Relaxed point defects in TeHgBa2Po2Na2 (R-3m)

Each is one defect in a periodic cell, named by the atoms that it adds and removes. Nearby atoms may have rearranged, and its site needn't be the most stable one. Unless it was free, the lattice is the bulk crystal's, which may come from another functional.

One Te vacancy (Ba16Hg8Na16Po16Te7), relaxed in r2SCAN+rVV10:
63
Lattice="5.1836 8.9782 0 5.1836 -8.9782 0 0 23.9418 -24.8262" pbc="T T T"
Ba 5.184 17.972 -22.898
Ba 2.605 22.438 -22.898
Ba 7.762 22.438 -22.898
Ba 5.184 26.935 -22.901
Po 5.184 11.977 -20.936
Po 2.597 16.457 -20.936
Po 7.77 16.457 -20.936
Po 5.184 20.949 -20.935
Na 5.184 14.964 -19.74
Na 2.591 19.452 -19.742
Na 7.776 19.452 -19.742
Na 5.184 23.943 -19.742
Hg 5.184 17.958 -18.624
Hg 2.593 22.445 -18.624
Hg 7.774 22.445 -18.624
Hg 5.184 26.935 -18.628
Na 5.184 11.97 -17.512
Na 2.591 16.46 -17.512
Na 7.776 16.46 -17.512
Na 5.184 20.949 -17.511
Po 5.184 14.964 -16.335
Po 2.592 19.453 -16.336
Po 7.775 19.453 -16.336
Po 5.184 23.941 -16.336
Ba 5.184 8.978 -14.345
Ba 2.591 13.467 -14.345
Ba 7.776 13.467 -14.345
Ba 5.184 17.957 -14.345
Te 2.592 7.482 -12.413
Te 0 11.971 -12.413
Te 5.184 11.971 -12.413
Te 2.592 16.46 -12.413
Ba 5.184 5.985 -10.481
Ba 2.591 10.475 -10.481
Ba 7.776 10.475 -10.481
Ba 5.184 14.964 -10.482
Po 5.184 0 -8.49
Po 2.592 4.489 -8.49
Po 7.775 4.489 -8.49
Po 5.184 8.978 -8.492
Na 5.184 2.993 -7.315
Na 2.591 7.482 -7.314
Na 7.776 7.482 -7.314
Na 5.184 11.971 -7.314
Hg 5.184 -2.993 -6.198
Hg 2.593 1.497 -6.203
Hg 7.774 1.497 -6.203
Hg 5.184 5.984 -6.203
Na 5.184 -0.001 -5.085
Na 2.591 4.49 -5.085
Na 7.776 4.49 -5.085
Na 5.184 8.978 -5.086
Po 5.184 2.993 -3.891
Po 2.597 7.485 -3.89
Po 7.77 7.485 -3.89
Po 5.184 11.965 -3.89
Ba 5.184 -2.993 -1.925
Ba 2.605 1.504 -1.928
Ba 7.762 1.504 -1.928
Ba 5.184 5.97 -1.928
Te 2.592 -4.489 0
Te 5.184 0 0
Te 2.592 4.489 0
